Relaxed surfaces of CaNbMnN3 (Cc)

Miller indices refer to the conventional cell with roughly a = 10.8 Å, b = 6.2 Å, c = 5.6 Å, beta = 90.5°. A slab's termination, or an adsorbate's site, needn't be the most stable one. Unless it was free, the lattice is the bulk crystal's, which may come from another functional.

A (010) slab (8 Ca, 8 Mn, 24 N and 8 Nb atoms), relaxed in r2SCAN:
48
Lattice="5.3583 0 0 0.0649 10.6606 0 0 0 25.6275" pbc="T T F"
Ca 5.326 5.295 7.722
N 2.032 8.513 7.71
Nb 0.063 1.795 7.846
N 1.908 2.014 7.844
Mn 0.135 8.863 7.958
N 2.292 5.358 8.176
N 5.024 0.047 8.552
Ca 2.668 10.593 8.63
N 4.603 3.332 8.69
Mn 2.648 3.519 8.729
Nb 2.699 7.129 8.779
N 4.704 7.23 8.886
N 2.059 3.254 10.64
Mn 0.024 3.52 10.627
N 2.01 7.314 10.66
Nb 0.049 7.121 10.777
Ca 5.328 10.626 10.917
N 2.385 0.107 11.075
N 5.09 5.391 11.537
Ca 2.612 5.269 11.709
Nb 2.683 1.854 11.79
N 4.763 8.552 11.861
Mn 2.742 8.858 11.865
N 4.652 2.028 11.966
N 1.972 2.028 13.661
Nb 5.362 1.854 13.837
N 2.084 8.552 13.766
Mn 0.062 8.858 13.762
Ca 5.291 5.269 13.918
N 2.411 5.391 14.09
N 5.064 0.107 14.552
Ca 2.649 10.626 14.71
Nb 2.728 7.121 14.849
N 4.738 3.254 14.987
Mn 2.703 3.52 14.999
N 4.689 7.314 14.967
N 2.024 7.23 16.74
Nb 5.378 7.128 16.848
N 1.924 3.332 16.937
Mn 5.327 3.52 16.897
Ca 5.347 10.594 16.996
N 2.345 0.047 17.074
N 4.971 5.357 17.451
Mn 2.814 8.863 17.669
Nb 2.742 1.795 17.78
N 4.588 2.015 17.783
Ca 2.647 5.295 17.905
N 4.711 8.513 17.916

A (001) slab (4 Ca, 4 Mn, 12 N and 4 Nb atoms, net moment 2 μB), relaxed in r2SCAN with the first 12 atoms held:
24
Lattice="6.1523 0 0 -3.0761 5.3304 0 0 0 23.7793" pbc="T T F"
N 3.925 3.32 10.189
N 0.95 2.048 10.267
N 1.282 5.198 10.59
Ca 1.981 0.002 10.801
Mn -0.961 1.758 10.911
Nb 2.057 3.467 10.899
N -0.95 2.032 12.946
N 2.228 3.304 12.868
N -1.282 5.181 13.27
Ca 1.095 5.316 13.48
Mn 0.961 1.742 13.59
Nb 4.095 3.451 13.578
N -0.817 2.158 7.811
N 2.16 3.252 7.851
Ca 4.125 0.033 8.061
N 1.642 0.066 8.222
Nb 4.045 3.546 8.241
Mn 0.976 1.844 8.304
N 3.993 3.293 15.601
N 0.983 1.977 15.725
N 1.294 5.179 15.87
Mn -0.956 1.676 16.01
Nb 2.093 3.472 16.137
Ca -1.021 5.285 16.186

A (110) slab (4 Ca, 4 Mn, 12 N and 4 Nb atoms, net moment 2 μB), relaxed in r2SCAN with the first 8 atoms held:
24
Lattice="5.3583 0 0 0.0324 6.1542 0 0 0 24.0074" pbc="T T F"
N 5.036 4.046 10.81
Mn 5.345 1.99 11.036
Ca 2.567 4.022 11.041
N 2.02 1.737 11.169
Nb 2.643 1.058 12.839
N 4.614 1.274 12.911
Ca 5.246 5.116 12.937
N 2.357 5.328 13.032
Ca 5.285 2.019 7.589
Nb 2.724 4.127 7.608
N 4.646 4.268 7.627
N 2.315 2.34 7.826
N 1.951 5.244 9.039
Nb 5.343 5.145 9.268
Mn 2.679 1.035 9.38
N 4.711 0.805 9.477
N 1.932 2.095 14.417
Nb 5.326 2.051 14.616
Mn 2.598 4.13 14.755
N 4.648 3.847 14.891
N 4.977 0.843 16.059
Mn 0.096 5.135 16.057
N 1.822 4.995 16.347
Ca 2.535 0.945 16.438
